Relaxed structures: P-3m1 CaMg2As2(0001) on R-3m Sb2Te3(0001)

1 cell of CaMg2As2(0001) on 1 of Sb2Te3(0001), with [1-210] along [1-210]; the film is strained by −1.2% and −1.2% in the plane and +0.7% along its normal. The learned potential PET-MAD placed the film on the substrate, for up to three pairs of terminations. DFT then relaxed up to 6 Å on each side of the interface, with the rest of the substrate held and the rest of the film rigid, and the same atoms of each slab alone.

The interface (6 As, 3 Ca, 6 Mg, 6 Sb and 9 Te atoms), relaxed in r2SCAN+rVV10:
30
Lattice="4.2821 0 0 -2.141 3.7084 0 0 0 64" pbc="T T F"
Te 0.005 0 6.848
Sb 2.145 1.239 8.539
Te 0.002 2.474 10.511
Sb 0 0 12.479
Te 2.141 1.236 14.18
Te 0 2.472 17.209
Sb 0 0 18.91
Te 2.141 1.236 20.884
Sb 0 2.472 22.858
Te 0 0 24.559
Te 2.141 1.236 27.588
Sb 0 2.472 29.289
Te 4.281 0.001 31.279
Sb 2.143 1.232 33.236
Te -0.012 2.479 34.937
Mg 0.006 2.491 37.898
As 0.007 0.018 38.633
Ca 2.147 1.254 40.426
As 0.008 2.49 42.223
Mg 0.008 0.017 43.047
Mg 0.008 2.49 44.949
As 0.008 0.017 45.779
Ca 2.149 1.254 47.572
As 0.008 2.49 49.366
Mg 0.008 0.017 50.196
Mg 0.008 2.49 52.098
As 0.008 0.017 52.929
Ca 2.147 1.258 54.694
As 0.004 2.489 56.538
Mg 0.003 0.017 57.189

The strained slab of P-3m1 CaMg2As2(0001) alone (6 As, 3 Ca and 6 Mg atoms), relaxed in r2SCAN+rVV10:
15
Lattice="4.2821 0 0 -2.141 3.7084 0 0 0 33.6" pbc="T T F"
Mg 0.004 2.493 7.184
As 0.006 0.02 7.837
Ca 2.147 1.253 9.68
As 0.008 2.488 11.445
Mg 0.008 0.017 12.274
Mg 0.008 2.489 14.175
As 0.008 0.017 15.006
Ca 2.149 1.253 16.799
As 0.008 2.489 18.593
Mg 0.008 0.017 19.423
Mg 0.008 2.489 21.325
As 0.009 0.017 22.156
Ca 2.148 1.258 23.92
As 0.005 2.489 25.765
Mg 0.003 0.016 26.416
